Relaxed structures: NiPo

Films of NiPo with (10-10) faces were cut to different thicknesses. Each has the bulk's composition, and bare surfaces. The in-plane lattice was held at the bulk's, and all atoms relaxed.

NiPo (P63/mmc), relaxed in LDA (SIESTA):
{"group": "P6_3/mmc", "cell": {"a": 4.155, "c": 5.235}, "sites": [["Ni", "2a", 0, 0, 0], ["Po", "2c", "1/3", "2/3", 0.25]]}

The (10-10) surface of NiPo (P63/mmc), 3.6 Å film, relaxed in r2SCAN (our DFT code):
4
Lattice="4.1734 0 0 0 5.3532 0 0 0 15.3944" pbc="T T F"
Po 0 1.338 6.643
Ni 2.087 0 7.697
Ni 2.087 2.677 7.697
Po 0 4.015 8.751

The (10-10) surface of NiPo (P63/mmc), 3.6 Å film, relaxed in PBEsol (our DFT code):
4
Lattice="4.1556 0 0 0 5.2352 0 0 0 15.3944" pbc="T T F"
Po 0 1.309 6.663
Ni 2.078 0 7.697
Ni 2.078 2.618 7.697
Po 0 3.926 8.731

The (10-10) surface of NiPo (P63/mmc), 3.6 Å film, relaxed in LDA (SIESTA):
4
Lattice="4.1551 0 0 0 5.2341 0 0 0 15.3944" pbc="T T F"
Po 0 1.309 6.639
Ni 2.078 0 7.697
Ni 2.078 2.617 7.697
Po 0 3.926 8.756

The (10-10) surface of NiPo (P63/mmc), 7.2 Å film, relaxed in r2SCAN (our DFT code):
8
Lattice="4.1734 0 0 0 5.3532 0 0 0 18.986" pbc="T T F"
Po 0 1.338 6.572
Ni 2.087 0.058 7.807
Ni 2.087 2.619 7.807
Po 0 4.015 8.769
Po 2.087 1.338 10.217
Ni 0 2.734 11.179
Ni 0 5.296 11.179
Po 2.087 4.015 12.414

The (10-10) surface of NiPo (P63/mmc), 7.2 Å film, relaxed in PBEsol (our DFT code):
8
Lattice="4.1556 0 0 0 5.2352 0 0 0 18.986" pbc="T T F"
Po 0 1.309 6.605
Ni 2.078 0.037 7.794
Ni 2.078 2.581 7.794
Po 0 3.926 8.795
Po 2.078 1.309 10.191
Ni 0 2.654 11.192
Ni 0 5.199 11.192
Po 2.078 3.926 12.381

The (10-10) surface of NiPo (P63/mmc), 7.2 Å film, relaxed in LDA (SIESTA):
8
Lattice="4.1551 0 0 0 5.2341 0 0 0 18.986" pbc="T T F"
Po 0 1.309 6.582
Ni 2.078 0.041 7.791
Ni 2.078 2.576 7.791
Po 0 3.926 8.796
Po 2.078 1.309 10.19
Ni 0 2.658 11.195
Ni 0 5.193 11.195
Po 2.078 3.926 12.404

The (10-10) surface of NiPo (P63/mmc), 10.8 Å film, relaxed in r2SCAN (our DFT code):
12
Lattice="4.1734 0 0 0 5.3532 0 0 0 22.5776" pbc="T T F"
Po 0 1.338 6.53
Ni 2.087 0.05 7.771
Ni 2.087 2.627 7.771
Po 0 4.015 8.78
Po 2.087 1.338 10.157
Ni 0 0 11.289
Ni 0 2.677 11.289
Po 2.087 4.015 12.42
Po 0 1.338 13.797
Ni 2.087 2.726 14.806
Ni 2.087 5.303 14.806
Po 0 4.015 16.047

The (10-10) surface of NiPo (P63/mmc), 10.8 Å film, relaxed in PBEsol (our DFT code):
12
Lattice="4.1556 0 0 0 5.2352 0 0 0 22.5776" pbc="T T F"
Po 0 1.309 6.574
Ni 2.078 0.032 7.775
Ni 2.078 2.586 7.775
Po 0 3.926 8.811
Po 2.078 1.309 10.155
Ni 0 0 11.289
Ni 0 2.618 11.289
Po 2.078 3.926 12.422
Po 0 1.309 13.767
Ni 2.078 2.649 14.803
Ni 2.078 5.204 14.803
Po 0 3.926 16.004

The (10-10) surface of NiPo (P63/mmc), 10.8 Å film, relaxed in LDA (SIESTA):
12
Lattice="4.1551 0 0 0 5.2341 0 0 0 22.5776" pbc="T T F"
Po 0 1.309 6.558
Ni 2.078 0.032 7.774
Ni 2.078 2.585 7.774
Po 0 3.926 8.822
Po 2.078 1.309 10.152
Ni 0 0 11.289
Ni 0 2.617 11.289
Po 2.078 3.926 12.425
Po 0 1.309 13.756
Ni 2.078 2.649 14.803
Ni 2.078 5.202 14.803
Po 0 3.926 16.019

The (10-10) surface of NiPo (P63/mmc), 14.4 Å film, relaxed in r2SCAN (our DFT code):
16
Lattice="4.1734 0 0 0 5.3532 0 0 0 26.1692" pbc="T T F"
Po 0 1.338 6.511
Ni 2.087 0.045 7.756
Ni 2.087 2.631 7.756
Po 0 4.015 8.78
Po 2.087 1.338 10.136
Ni 0 2.678 11.263
Ni 0 5.352 11.263
Po 2.087 4.015 12.444
Po 0 1.338 13.726
Ni 2.087 0.001 14.906
Ni 2.087 2.675 14.906
Po 0 4.015 16.033
Po 2.087 1.338 17.39
Ni 0 2.722 18.413
Ni 0 5.308 18.413
Po 2.087 4.015 19.658

The (10-10) surface of NiPo (P63/mmc), 14.4 Å film, relaxed in PBEsol (our DFT code):
16
Lattice="4.1556 0 0 0 5.2352 0 0 0 26.1692" pbc="T T F"
Po 0 1.309 6.567
Ni 2.078 0.029 7.767
Ni 2.078 2.589 7.767
Po 0 3.926 8.818
Po 2.078 1.309 10.143
Ni 0 2.618 11.274
Ni 0 5.235 11.274
Po 2.078 3.926 12.453
Po 0 1.309 13.716
Ni 2.078 0.001 14.896
Ni 2.078 2.617 14.896
Po 0 3.926 16.026
Po 2.078 1.309 17.351
Ni 0 2.646 18.402
Ni 0 5.207 18.402
Po 2.078 3.926 19.602

The (10-10) surface of NiPo (P63/mmc), 14.4 Å film, relaxed in LDA (SIESTA):
16
Lattice="4.1551 0 0 0 5.2341 0 0 0 26.1692" pbc="T T F"
Po 0 1.309 6.555
Ni 2.078 0.03 7.768
Ni 2.078 2.587 7.768
Po 0 3.926 8.829
Po 2.078 1.309 10.144
Ni 0 2.618 11.276
Ni 0 5.233 11.276
Po 2.078 3.926 12.458
Po 0 1.309 13.711
Ni 2.078 0.001 14.893
Ni 2.078 2.616 14.893
Po 0 3.926 16.026
Po 2.078 1.309 17.34
Ni 0 2.647 18.401
Ni 0 5.204 18.401
Po 2.078 3.926 19.614
